Relaxed structures from a DFT study of these cases:
- HfI4 adsorbed on Cu2O(100) with 5.6 bridging OH per nm² (a model of copper's native oxide)
- the reaction HfI4 → HfI3* + I* (with one of the surface's OH pulled off it and onto the Hf in the product's settled form) on Cu2O(100) with 5.6 bridging OH per nm² (a model of copper's native oxide)
- the reaction O-H* + HfI4 → O-HfI3* + HI on Cu2O(100) with 5.6 bridging OH per nm² (a model of copper's native oxide)

They can include metastable forms and reference structures, such as a clean host or a free molecule. Learned potentials proposed many of the starting structures, and made any amorphous part.

A slab (Cu64H16HfI4O40), relaxed in r2SCAN+rVV10 with the first 56 atoms held:
125
Lattice="11.9648 0 0 0 11.9648 0 0 0 27.5" pbc="T T F"
H 2.984 0.804 6.008
H 8.967 0.816 6.012
H 5.975 3.802 6.002
H 11.955 3.81 6.005
H 2.991 6.791 6.003
H 8.97 6.787 6
H -0.001 9.783 6.015
H 5.982 9.79 6.003
O 5.976 2.989 6.521
O 11.957 2.994 6.521
O 2.989 5.976 6.522
O 8.971 5.975 6.521
O 5.98 8.975 6.521
O 11.962 8.967 6.53
O 2.984 11.954 6.526
O 8.966 11.963 6.525
Cu 1.565 0.014 7.71
Cu 4.402 0.014 7.711
Cu 7.549 0.019 7.712
Cu 10.384 0.017 7.71
Cu 1.411 3.013 7.706
Cu 4.558 3.011 7.706
Cu 7.394 3.013 7.707
Cu 10.54 3.014 7.707
Cu 1.57 6.001 7.706
Cu 4.406 5.999 7.708
Cu 7.552 5.999 7.706
Cu 10.388 6.001 7.708
Cu 1.416 8.988 7.714
Cu 4.563 8.997 7.706
Cu 7.397 8.995 7.708
Cu 10.542 8.988 7.713
O 5.975 0.001 8.656
O 2.984 2.988 8.651
O 8.967 2.99 8.653
O 5.98 5.982 8.652
O 11.962 5.983 8.652
O 2.992 8.972 8.655
O 8.968 8.971 8.656
O 11.957 11.963 8.655
Cu 2.983 1.487 9.714
Cu 5.978 1.505 9.71
Cu 8.969 1.488 9.714
Cu 11.958 1.503 9.708
Cu 2.985 4.491 9.708
Cu 5.98 4.481 9.716
Cu 8.97 4.493 9.71
Cu 11.96 4.482 9.714
Cu 2.989 7.469 9.715
Cu 5.978 7.486 9.708
Cu 8.969 7.469 9.718
Cu 11.961 7.485 9.71
Cu 2.986 10.476 9.71
Cu 5.977 10.464 9.718
Cu 8.969 10.476 9.71
Cu 11.958 10.46 9.715
O 5.946 2.991 10.795
O 11.848 2.992 10.785
O 3.032 5.977 10.79
O 8.979 5.976 10.788
O 5.981 8.971 10.78
O 11.93 8.968 10.792
O 3.108 11.962 10.788
O 8.96 11.963 10.793
Cu 1.411 2.973 11.803
Cu 4.434 2.976 11.841
Cu 1.52 5.976 11.84
Cu 1.478 8.986 11.842
Cu 1.587 11.953 11.817
Cu 10.507 11.956 11.796
Cu 4.584 0.01 11.905
Cu 7.512 0.015 11.93
Cu 10.35 2.961 11.871
Cu 4.526 5.973 11.872
Cu 7.514 5.957 11.893
Cu 10.479 5.987 11.853
Cu 4.501 8.97 11.863
Cu 7.448 8.98 11.876
Cu 10.435 8.96 11.87
Cu 7.337 2.97 11.992
O 0.064 11.946 12.831
O 2.907 2.97 12.862
O 6.023 5.903 12.947
O 0.02 5.991 12.91
O 2.988 8.976 12.897
O 8.93 8.955 12.942
O 6.05 0.093 13.029
O 8.869 2.957 12.995
Cu 5.699 4.22 13.731
Cu 2.943 1.387 13.829
Cu 0.108 1.534 13.822
Cu 5.665 1.77 13.818
Cu 2.897 4.563 13.8
Cu 9.231 4.582 13.793
Cu 0.079 10.393 13.828
Cu 9.282 10.511 13.844
Cu 9.293 1.412 13.893
Cu 0.051 4.413 13.858
Cu 2.947 7.414 13.856
Cu 9.072 7.388 13.878
Cu 5.966 7.489 13.85
Cu 0.098 7.564 13.863
Cu 5.955 10.433 13.89
Cu 3.049 10.527 13.877
O 9.797 11.925 14.9
O 0.25 2.97 14.976
O 2.955 5.977 15.005
O 6.022 8.935 14.972
O 0.065 8.985 15.036
O 2.984 11.947 15.043
O 9.302 5.974 15.063
H 10.192 6.058 15.434
H 3.78 0.04 15.589
H 2.169 5.959 15.565
H 5.312 8.919 15.624
H 0.857 9.024 15.586
H 11.571 2.893 15.698
H 9.347 11.899 15.759
I 5.08 3.114 15.881
H 8.481 4.924 16.084
O 8.17 4.108 16.537
I 6.906 11.85 16.871
Hf 7.721 2.542 17.43
I 10.317 1.834 17.997
I 6.638 3.25 19.78

A slab (Cu64H16HfI4O40), relaxed in r2SCAN+rVV10 with the first 56 atoms held:
125
Lattice="11.9648 0 0 0 11.9648 0 0 0 27.5" pbc="T T F"
H 2.984 0.804 6.008
H 8.967 0.816 6.012
H 5.975 3.802 6.002
H 11.955 3.81 6.005
H 2.991 6.791 6.003
H 8.97 6.787 6
H -0.001 9.783 6.015
H 5.982 9.79 6.003
O 5.976 2.989 6.521
O 11.957 2.994 6.521
O 2.989 5.976 6.522
O 8.971 5.975 6.521
O 5.98 8.975 6.521
O 11.962 8.967 6.53
O 2.984 11.954 6.526
O 8.966 11.963 6.525
Cu 1.565 0.014 7.71
Cu 4.402 0.014 7.711
Cu 7.549 0.019 7.712
Cu 10.384 0.017 7.71
Cu 1.411 3.013 7.706
Cu 4.558 3.011 7.706
Cu 7.394 3.013 7.707
Cu 10.54 3.014 7.707
Cu 1.57 6.001 7.706
Cu 4.406 5.999 7.708
Cu 7.552 5.999 7.706
Cu 10.388 6.001 7.708
Cu 1.416 8.988 7.714
Cu 4.563 8.997 7.706
Cu 7.397 8.995 7.708
Cu 10.542 8.988 7.713
O 5.975 0.001 8.656
O 2.984 2.988 8.651
O 8.967 2.99 8.653
O 5.98 5.982 8.652
O 11.962 5.983 8.652
O 2.992 8.972 8.655
O 8.968 8.971 8.656
O 11.957 11.963 8.655
Cu 2.983 1.487 9.714
Cu 5.978 1.505 9.71
Cu 8.969 1.488 9.714
Cu 11.958 1.503 9.708
Cu 2.985 4.491 9.708
Cu 5.98 4.481 9.716
Cu 8.97 4.493 9.71
Cu 11.96 4.482 9.714
Cu 2.989 7.469 9.715
Cu 5.978 7.486 9.708
Cu 8.969 7.469 9.718
Cu 11.961 7.485 9.71
Cu 2.986 10.476 9.71
Cu 5.977 10.464 9.718
Cu 8.969 10.476 9.71
Cu 11.958 10.46 9.715
O 8.949 -0.001 10.78
O 0.01 2.995 10.786
O 5.943 2.994 10.791
O 2.992 5.978 10.8
O 8.981 5.975 10.801
O 0.01 8.966 10.791
O 5.965 8.967 10.787
O 3 11.961 10.774
Cu 1.511 2.977 11.849
Cu 10.465 2.982 11.837
Cu 7.469 8.945 11.844
Cu 10.468 8.954 11.848
Cu 1.506 11.897 11.835
Cu 10.444 11.925 11.842
Cu 4.447 2.979 11.86
Cu 7.429 2.99 11.874
Cu 7.469 5.96 11.866
Cu 10.49 6 11.878
Cu 4.476 8.95 11.864
Cu 1.506 8.957 11.861
Cu 4.469 11.916 11.872
Cu 7.469 11.955 11.863
Cu 1.62 6.021 12.025
Cu 4.356 5.988 12.039
O 2.978 2.966 12.942
O 8.957 2.951 12.888
O 5.963 5.984 12.925
O 0.035 6.095 12.935
O 2.993 8.869 12.918
O 8.966 8.955 12.903
O 5.973 11.94 12.921
O 11.962 11.873 12.868
Cu 2.904 1.342 13.797
Cu 0.053 1.48 13.796
Cu 0.133 4.493 13.84
Cu 9.03 4.505 13.845
Cu 2.889 4.755 13.772
Cu 9.012 7.372 13.836
Cu 2.917 10.49 13.793
Cu 8.992 1.401 13.867
Cu 5.781 1.516 13.878
Cu 5.801 4.402 13.862
Cu 2.98 7.181 13.947
Cu 6.215 7.531 13.902
Cu 11.776 7.624 13.943
Cu 6.165 10.409 13.899
Cu 11.814 10.382 13.916
Cu 8.967 10.525 13.87
O 0.048 2.958 14.868
O 5.504 2.938 15.022
O 9.025 5.934 14.985
O 6.488 8.992 15.005
O 2.764 11.901 14.989
O 8.909 11.956 15.042
O 11.545 9.03 15.124
H 0.762 2.956 15.519
H 3.995 3.468 15.515
H 9.823 5.943 15.533
O 3.168 4.016 15.644
H 3.5 11.898 15.613
H 9.67 11.943 15.636
H 6.133 2.995 15.754
H 5.883 8.937 15.757
H 0.278 8.992 15.793
I 3.042 8.418 16.276
I 5.895 5.885 16.723
Hf 3.094 5.583 16.805
I 0.276 5.791 16.825
I 3.149 4.67 19.354

A slab (Cu64H16HfI4O40), relaxed in r2SCAN+rVV10 with the first 56 atoms held:
125
Lattice="11.9648 0 0 0 11.9648 0 0 0 27.5" pbc="T T F"
H 2.984 0.804 6.008
H 8.967 0.816 6.012
H 5.975 3.802 6.002
H 11.955 3.81 6.005
H 2.991 6.791 6.003
H 8.97 6.787 6
H -0.001 9.783 6.015
H 5.982 9.79 6.003
O 5.976 2.989 6.521
O 11.957 2.994 6.521
O 2.989 5.976 6.522
O 8.971 5.975 6.521
O 5.98 8.975 6.521
O 11.962 8.967 6.53
O 2.984 11.954 6.526
O 8.966 11.963 6.525
Cu 1.565 0.014 7.71
Cu 4.402 0.014 7.711
Cu 7.549 0.019 7.712
Cu 10.384 0.017 7.71
Cu 1.411 3.013 7.706
Cu 4.558 3.011 7.706
Cu 7.394 3.013 7.707
Cu 10.54 3.014 7.707
Cu 1.57 6.001 7.706
Cu 4.406 5.999 7.708
Cu 7.552 5.999 7.706
Cu 10.388 6.001 7.708
Cu 1.416 8.988 7.714
Cu 4.563 8.997 7.706
Cu 7.397 8.995 7.708
Cu 10.542 8.988 7.713
O 5.975 0.001 8.656
O 2.984 2.988 8.651
O 8.967 2.99 8.653
O 5.98 5.982 8.652
O 11.962 5.983 8.652
O 2.992 8.972 8.655
O 8.968 8.971 8.656
O 11.957 11.963 8.655
Cu 2.983 1.487 9.714
Cu 5.978 1.505 9.71
Cu 8.969 1.488 9.714
Cu 11.958 1.503 9.708
Cu 2.985 4.491 9.708
Cu 5.98 4.481 9.716
Cu 8.97 4.493 9.71
Cu 11.96 4.482 9.714
Cu 2.989 7.469 9.715
Cu 5.978 7.486 9.708
Cu 8.969 7.469 9.718
Cu 11.961 7.485 9.71
Cu 2.986 10.476 9.71
Cu 5.977 10.464 9.718
Cu 8.969 10.476 9.71
Cu 11.958 10.46 9.715
O 0.023 2.989 10.78
O 5.974 2.99 10.787
O 2.934 5.976 10.793
O 8.991 5.98 10.795
O 0.024 8.969 10.799
O 6.043 8.97 10.788
O 2.937 11.961 10.796
O 8.938 11.963 10.786
Cu 7.474 3.019 11.847
Cu 4.448 5.973 11.839
Cu 7.481 5.983 11.849
Cu 4.544 8.978 11.847
Cu 7.437 0.001 11.85
Cu 1.492 2.968 11.878
Cu 4.487 2.966 11.863
Cu 10.504 3.014 11.851
Cu 1.454 5.98 11.894
Cu 10.454 6.003 11.912
Cu 1.518 8.973 11.872
Cu 7.546 8.964 11.859
Cu 1.444 11.937 11.876
Cu 10.406 11.936 11.885
Cu 4.436 11.961 11.862
Cu 10.562 8.963 11.957
O 5.94 0.013 12.916
O 2.994 2.93 12.93
O 8.995 3.054 12.88
O 5.961 5.969 12.882
O 3.043 8.99 12.905
O 11.902 11.87 12.942
O 11.94 6.035 12.997
O 9.029 8.98 12.955
Cu 8.849 1.506 13.838
Cu 3.072 7.39 13.818
Cu 6.011 7.532 13.843
Cu 8.822 10.595 13.839
Cu 2.957 1.383 13.908
Cu 11.931 1.495 13.854
Cu 5.94 1.585 13.87
Cu 5.939 4.408 13.854
Cu 11.957 4.413 13.874
Cu 3.005 4.501 13.865
Cu 8.902 4.582 13.883
Cu 8.884 7.397 13.894
Cu 0.22 7.652 13.867
Cu 0.118 10.283 13.864
Cu 6.015 10.403 13.86
Cu 3.049 10.563 13.858
O 8.581 0.092 14.969
O 11.896 2.937 14.993
O 2.925 5.959 14.974
O 5.991 8.961 15.008
O 5.852 3.004 15.051
O 8.708 5.973 15.064
O 2.841 11.933 15.08
O 0.636 8.994 15.212
H 1.617 9.081 15.178
H 0.708 2.927 15.566
H 6.628 3.009 15.626
H 3.618 5.982 15.645
H 6.776 8.949 15.571
H 9.225 0.058 15.687
H 9.421 5.985 15.719
H 3.554 11.921 15.731
I 9.674 9.246 16.639
I 11.89 5.711 17.181
Hf 0.283 8.375 17.247
I 3.053 8.744 17.301
I 0.035 9.149 19.827

A slab (Cu64H16HfI4O40), relaxed in r2SCAN+rVV10 with the first 56 atoms held:
125
Lattice="11.9648 0 0 0 11.9648 0 0 0 27.5" pbc="T T F"
H 2.984 0.804 6.008
H 8.967 0.816 6.012
H 5.975 3.802 6.002
H 11.955 3.81 6.005
H 2.991 6.791 6.003
H 8.97 6.787 6
H -0.001 9.783 6.015
H 5.982 9.79 6.003
O 5.976 2.989 6.521
O 11.957 2.994 6.521
O 2.989 5.976 6.522
O 8.971 5.975 6.521
O 5.98 8.975 6.521
O 11.962 8.967 6.53
O 2.984 11.954 6.526
O 8.966 11.963 6.525
Cu 1.565 0.014 7.71
Cu 4.402 0.014 7.711
Cu 7.549 0.019 7.712
Cu 10.384 0.017 7.71
Cu 1.411 3.013 7.706
Cu 4.558 3.011 7.706
Cu 7.394 3.013 7.707
Cu 10.54 3.014 7.707
Cu 1.57 6.001 7.706
Cu 4.406 5.999 7.708
Cu 7.552 5.999 7.706
Cu 10.388 6.001 7.708
Cu 1.416 8.988 7.714
Cu 4.563 8.997 7.706
Cu 7.397 8.995 7.708
Cu 10.542 8.988 7.713
O 5.975 0.001 8.656
O 2.984 2.988 8.651
O 8.967 2.99 8.653
O 5.98 5.982 8.652
O 11.962 5.983 8.652
O 2.992 8.972 8.655
O 8.968 8.971 8.656
O 11.957 11.963 8.655
Cu 2.983 1.487 9.714
Cu 5.978 1.505 9.71
Cu 8.969 1.488 9.714
Cu 11.958 1.503 9.708
Cu 2.985 4.491 9.708
Cu 5.98 4.481 9.716
Cu 8.97 4.493 9.71
Cu 11.96 4.482 9.714
Cu 2.989 7.469 9.715
Cu 5.978 7.486 9.708
Cu 8.969 7.469 9.718
Cu 11.961 7.485 9.71
Cu 2.986 10.476 9.71
Cu 5.977 10.464 9.718
Cu 8.969 10.476 9.71
Cu 11.958 10.46 9.715
O 5.947 2.996 10.797
O 11.954 2.994 10.778
O 2.997 5.976 10.802
O 8.987 5.978 10.796
O 0.048 8.967 10.794
O 5.914 8.97 10.785
O 3.056 11.957 10.775
O 8.91 11.963 10.782
Cu 1.492 3.013 11.833
Cu 4.409 2.995 11.806
Cu 7.463 3.005 11.833
Cu 10.459 3.004 11.845
Cu 7.448 8.984 11.795
Cu 10.485 8.977 11.823
Cu 1.538 11.898 11.799
Cu 10.432 11.942 11.808
Cu 4.511 0.017 11.899
Cu 7.448 0.071 11.894
Cu 7.499 5.895 11.901
Cu 10.492 6.018 11.87
Cu 1.521 8.893 11.903
Cu 4.441 8.897 11.89
Cu 4.377 5.936 12.037
Cu 1.605 6.029 12.013
O 8.953 9.007 12.839
O 0.009 11.898 12.8
O 2.96 3.019 12.916
O 8.956 2.995 12.899
O 5.983 5.893 12.918
O 0.022 6.137 12.934
O 5.981 0.144 12.997
O 2.988 8.736 12.991
Cu 6.146 7.552 13.73
Cu 2.899 1.379 13.75
Cu 0.066 1.494 13.751
Cu 0.106 4.513 13.818
Cu 9.005 4.569 13.824
Cu 2.841 4.759 13.814
Cu 8.948 7.427 13.776
Cu 2.922 10.399 13.789
Cu 8.949 10.562 13.827
Cu 9.007 1.435 13.861
Cu 5.677 1.742 13.853
Cu 11.692 7.662 13.941
Cu 11.808 10.429 13.871
Cu 6.125 10.505 13.859
Cu 3.324 7.126 14.116
Cu 5.183 5.339 14.589
O 0.09 2.961 14.837
O 5.345 3.204 14.924
O 6.372 8.996 14.869
O 2.753 11.888 14.88
O 8.913 0.012 15.019
O 8.997 6.011 14.953
O 11.486 9.106 15.091
H 0.863 2.965 15.42
H 3.866 3.428 15.516
H 8.202 6.01 15.507
H 5.733 8.93 15.594
H 3.439 11.898 15.559
H 9.674 11.944 15.611
H 5.94 3.174 15.685
O 2.997 3.906 15.732
H 0.204 9.053 15.775
I 3.124 8.485 16.41
I 0.181 5.938 16.58
Hf 2.921 5.599 16.714
I 5.867 5.775 17.008
I 2.846 4.878 19.339

A slab (Cu64H16HfI4O40), relaxed in r2SCAN+rVV10 with the first 56 atoms held:
125
Lattice="11.9648 0 0 0 11.9648 0 0 0 27.5" pbc="T T F"
H 2.984 0.804 6.008
H 8.967 0.816 6.012
H 5.975 3.802 6.002
H 11.955 3.81 6.005
H 2.991 6.791 6.003
H 8.97 6.787 6
H -0.001 9.783 6.015
H 5.982 9.79 6.003
O 5.976 2.989 6.521
O 11.957 2.994 6.521
O 2.989 5.976 6.522
O 8.971 5.975 6.521
O 5.98 8.975 6.521
O 11.962 8.967 6.53
O 2.984 11.954 6.526
O 8.966 11.963 6.525
Cu 1.565 0.014 7.71
Cu 4.402 0.014 7.711
Cu 7.549 0.019 7.712
Cu 10.384 0.017 7.71
Cu 1.411 3.013 7.706
Cu 4.558 3.011 7.706
Cu 7.394 3.013 7.707
Cu 10.54 3.014 7.707
Cu 1.57 6.001 7.706
Cu 4.406 5.999 7.708
Cu 7.552 5.999 7.706
Cu 10.388 6.001 7.708
Cu 1.416 8.988 7.714
Cu 4.563 8.997 7.706
Cu 7.397 8.995 7.708
Cu 10.542 8.988 7.713
O 5.975 0.001 8.656
O 2.984 2.988 8.651
O 8.967 2.99 8.653
O 5.98 5.982 8.652
O 11.962 5.983 8.652
O 2.992 8.972 8.655
O 8.968 8.971 8.656
O 11.957 11.963 8.655
Cu 2.983 1.487 9.714
Cu 5.978 1.505 9.71
Cu 8.969 1.488 9.714
Cu 11.958 1.503 9.708
Cu 2.985 4.491 9.708
Cu 5.98 4.481 9.716
Cu 8.97 4.493 9.71
Cu 11.96 4.482 9.714
Cu 2.989 7.469 9.715
Cu 5.978 7.486 9.708
Cu 8.969 7.469 9.718
Cu 11.961 7.485 9.71
Cu 2.986 10.476 9.71
Cu 5.977 10.464 9.718
Cu 8.969 10.476 9.71
Cu 11.958 10.46 9.715
O 6.001 2.992 10.808
O 11.862 2.99 10.779
O 3.045 5.978 10.781
O 8.913 5.976 10.793
O 6.022 8.971 10.781
O 11.907 8.969 10.796
O 3.113 11.962 10.789
O 8.927 11.96 10.791
Cu 1.448 2.998 11.761
Cu 4.461 3.002 11.802
Cu 1.515 6.008 11.802
Cu 10.441 6.003 11.813
Cu 1.484 8.978 11.808
Cu 4.521 8.981 11.826
Cu 1.567 11.938 11.788
Cu 10.469 11.924 11.792
Cu 4.581 0.067 11.92
Cu 7.487 0.065 11.933
Cu 10.373 2.948 11.868
Cu 4.491 5.877 11.917
Cu 7.464 5.903 11.928
Cu 7.467 8.925 11.908
Cu 10.419 8.926 11.891
Cu 7.414 2.971 11.983
O 2.943 3.049 12.82
O 11.962 6.044 12.845
O 3.008 8.975 12.849
O 0.035 11.893 12.804
O 8.923 2.943 13.02
O 5.971 5.804 13.001
O 8.934 8.857 13
O 6.044 0.196 13.052
Cu 2.884 1.432 13.743
Cu 0.114 1.518 13.734
Cu 0.091 4.44 13.753
Cu 2.802 4.628 13.777
Cu 9.347 4.605 13.762
Cu 2.919 7.429 13.832
Cu 5.88 7.443 13.825
Cu 0.104 7.594 13.836
Cu 0.095 10.355 13.827
Cu 2.948 10.535 13.818
Cu 5.888 10.507 13.848
Cu 9.308 1.37 13.884
Cu 5.574 1.827 13.885
Cu 9.275 10.435 13.872
Cu 9.217 7.319 13.96
Cu 6.713 4.761 14.342
O 5.707 8.962 14.85
O 0.286 2.977 14.858
O 9.73 11.873 14.924
O 2.907 0.016 14.954
O 2.829 6.019 15.013
O 0.141 8.972 15.071
O 9.537 5.92 15.152
H 2.107 0.031 15.494
H 2.005 6.033 15.515
H 10.44 5.98 15.49
H 0.992 8.981 15.528
H 11.571 2.94 15.551
H 6.29 8.968 15.617
H 9.212 11.878 15.744
I 4.706 3.119 15.816
O 7.651 4.346 15.966
H 8.445 4.945 15.955
I 6.858 0.034 16.938
Hf 7.314 2.777 17.123
I 10.03 2.563 17.609
I 6.469 3.641 19.51

A slab (Cu64H16HfI4O40), relaxed in r2SCAN+rVV10 with the first 56 atoms held:
125
Lattice="11.9648 0 0 0 11.9648 0 0 0 27.5" pbc="T T F"
H 2.984 0.804 6.008
H 8.967 0.816 6.012
H 5.975 3.802 6.002
H 11.955 3.81 6.005
H 2.991 6.791 6.003
H 8.97 6.787 6
H -0.001 9.783 6.015
H 5.982 9.79 6.003
O 5.976 2.989 6.521
O 11.957 2.994 6.521
O 2.989 5.976 6.522
O 8.971 5.975 6.521
O 5.98 8.975 6.521
O 11.962 8.967 6.53
O 2.984 11.954 6.526
O 8.966 11.963 6.525
Cu 1.565 0.014 7.71
Cu 4.402 0.014 7.711
Cu 7.549 0.019 7.712
Cu 10.384 0.017 7.71
Cu 1.411 3.013 7.706
Cu 4.558 3.011 7.706
Cu 7.394 3.013 7.707
Cu 10.54 3.014 7.707
Cu 1.57 6.001 7.706
Cu 4.406 5.999 7.708
Cu 7.552 5.999 7.706
Cu 10.388 6.001 7.708
Cu 1.416 8.988 7.714
Cu 4.563 8.997 7.706
Cu 7.397 8.995 7.708
Cu 10.542 8.988 7.713
O 5.975 0.001 8.656
O 2.984 2.988 8.651
O 8.967 2.99 8.653
O 5.98 5.982 8.652
O 11.962 5.983 8.652
O 2.992 8.972 8.655
O 8.968 8.971 8.656
O 11.957 11.963 8.655
Cu 2.983 1.487 9.714
Cu 5.978 1.505 9.71
Cu 8.969 1.488 9.714
Cu 11.958 1.503 9.708
Cu 2.985 4.491 9.708
Cu 5.98 4.481 9.716
Cu 8.97 4.493 9.71
Cu 11.96 4.482 9.714
Cu 2.989 7.469 9.715
Cu 5.978 7.486 9.708
Cu 8.969 7.469 9.718
Cu 11.961 7.485 9.71
Cu 2.986 10.476 9.71
Cu 5.977 10.464 9.718
Cu 8.969 10.476 9.71
Cu 11.958 10.46 9.715
O 0.016 2.989 10.782
O 5.981 2.99 10.792
O 2.941 5.979 10.788
O 8.963 5.979 10.787
O 0.01 8.969 10.795
O 6.066 8.971 10.791
O 2.946 11.961 10.793
O 8.947 11.962 10.788
Cu 4.454 5.974 11.831
Cu 7.453 5.98 11.832
Cu 4.553 8.983 11.834
Cu 4.449 0.007 11.853
Cu 7.444 0.001 11.85
Cu 1.499 2.99 11.867
Cu 4.485 2.99 11.866
Cu 7.482 2.988 11.861
Cu 10.511 2.991 11.88
Cu 1.448 5.974 11.865
Cu 10.435 5.981 11.877
Cu 1.51 8.968 11.857
Cu 7.558 8.971 11.884
Cu 1.442 11.947 11.86
Cu 10.423 11.931 11.876
Cu 10.57 8.964 11.98
O 5.947 0.008 12.914
O 2.989 3.001 12.936
O 8.999 3.002 12.914
O 5.953 5.978 12.889
O 11.919 6.031 12.942
O 3.039 8.986 12.882
O 11.91 11.857 12.938
O 9.045 8.969 12.993
Cu 0.098 1.498 13.831
Cu 3.104 7.42 13.839
Cu 5.942 7.546 13.847
Cu 0.208 7.664 13.786
Cu 0.262 10.248 13.822
Cu 2.986 1.424 13.879
Cu 8.801 1.452 13.87
Cu 5.903 1.579 13.873
Cu 0.118 4.44 13.853
Cu 5.914 4.412 13.857
Cu 8.751 4.545 13.87
Cu 3.008 4.58 13.878
Cu 8.75 7.394 13.894
Cu 5.934 10.403 13.867
Cu 3.038 10.547 13.857
Cu 8.784 10.554 13.891
O 0.305 2.961 14.939
O 8.539 0.036 15.011
O 5.779 3.004 15.042
O 3.018 6.026 15.035
O 8.437 5.956 15.01
O 5.81 8.966 15.016
O 3.065 11.953 15.036
O 0.669 8.918 15.237
H 1.643 8.84 15.293
H 3.8 6 15.6
H 6.551 8.968 15.638
H 2.296 11.958 15.625
H 9.22 0.015 15.701
H 6.517 2.998 15.664
H 11.627 2.964 15.658
H 9.093 5.971 15.726
I 11.531 6.111 16.773
I 11.699 11.744 16.777
Hf 11.512 8.902 16.99
I 8.805 9.03 17.326
I 0.978 8.888 19.255

A slab (Cu64H16O40), relaxed in r2SCAN+rVV10 with the first 56 atoms held:
120
Lattice="11.9648 0 0 0 11.9648 0 0 0 27.5" pbc="T T F"
H 2.984 0.804 6.008
H 8.967 0.816 6.012
H 5.975 3.802 6.002
H 11.955 3.81 6.005
H 2.991 6.791 6.003
H 8.97 6.787 6
H -0.001 9.783 6.015
H 5.982 9.79 6.003
O 5.976 2.989 6.521
O 11.957 2.994 6.521
O 2.989 5.976 6.522
O 8.971 5.975 6.521
O 5.98 8.975 6.521
O 11.962 8.967 6.53
O 2.984 11.954 6.526
O 8.966 11.963 6.525
Cu 1.565 0.014 7.71
Cu 4.402 0.014 7.711
Cu 7.549 0.019 7.712
Cu 10.384 0.017 7.71
Cu 1.411 3.013 7.706
Cu 4.558 3.011 7.706
Cu 7.394 3.013 7.707
Cu 10.54 3.014 7.707
Cu 1.57 6.001 7.706
Cu 4.406 5.999 7.708
Cu 7.552 5.999 7.706
Cu 10.388 6.001 7.708
Cu 1.416 8.988 7.714
Cu 4.563 8.997 7.706
Cu 7.397 8.995 7.708
Cu 10.542 8.988 7.713
O 5.975 0.001 8.656
O 2.984 2.988 8.651
O 8.967 2.99 8.653
O 5.98 5.982 8.652
O 11.962 5.983 8.652
O 2.992 8.972 8.655
O 8.968 8.971 8.656
O 11.957 11.963 8.655
Cu 2.983 1.487 9.714
Cu 5.978 1.505 9.71
Cu 8.969 1.488 9.714
Cu 11.958 1.503 9.708
Cu 2.985 4.491 9.708
Cu 5.98 4.481 9.716
Cu 8.97 4.493 9.71
Cu 11.96 4.482 9.714
Cu 2.989 7.469 9.715
Cu 5.978 7.486 9.708
Cu 8.969 7.469 9.718
Cu 11.961 7.485 9.71
Cu 2.986 10.476 9.71
Cu 5.977 10.464 9.718
Cu 8.969 10.476 9.71
Cu 11.958 10.46 9.715
O 5.979 2.99 10.791
O 11.962 2.99 10.786
O 2.991 5.977 10.79
O 8.976 5.978 10.791
O 5.976 8.971 10.791
O 11.948 8.97 10.793
O 2.988 11.962 10.792
O 8.975 11.962 10.789
Cu 4.485 0.002 11.858
Cu 1.489 2.988 11.858
Cu 4.49 2.988 11.868
Cu 7.474 2.987 11.861
Cu 10.475 2.987 11.864
Cu 1.504 5.979 11.868
Cu 4.488 5.971 11.859
Cu 7.488 5.976 11.869
Cu 10.467 5.981 11.867
Cu 1.475 8.967 11.868
Cu 4.479 8.967 11.859
Cu 7.463 8.969 11.872
Cu 10.458 8.969 11.872
Cu 1.5 11.959 11.87
Cu 7.487 11.961 11.867
Cu 10.465 11.957 11.867
O 5.985 0.005 12.924
O 2.986 2.99 12.924
O 8.976 2.987 12.922
O 0.004 5.983 12.929
O 5.986 5.969 12.926
O 2.979 8.965 12.927
O 8.959 8.969 12.937
O 0.001 11.957 12.93
Cu 2.997 1.413 13.863
Cu 8.988 1.42 13.875
Cu 0.022 1.568 13.873
Cu 5.991 1.575 13.875
Cu 0.023 4.409 13.874
Cu 5.992 4.399 13.877
Cu 2.998 4.566 13.866
Cu 8.992 4.553 13.875
Cu 3.018 7.395 13.881
Cu 8.974 7.396 13.881
Cu 5.968 7.544 13.869
Cu 0.003 7.554 13.877
Cu 0.003 10.386 13.877
Cu 5.967 10.395 13.868
Cu 3.019 10.538 13.876
Cu 8.971 10.543 13.881
O 5.995 8.97 15.043
O 8.937 0.004 15.055
O 0 2.988 15.056
O 5.947 2.986 15.068
O 2.998 5.976 15.066
O 8.943 5.97 15.055
O 11.931 8.97 15.064
O 2.999 11.962 15.057
H 3.823 0.029 15.558
H 0.809 2.987 15.581
H 6.752 2.985 15.601
H 3.824 5.946 15.566
H 9.737 5.98 15.603
H 0.771 8.969 15.597
H 5.192 8.97 15.577
H 9.73 11.96 15.605
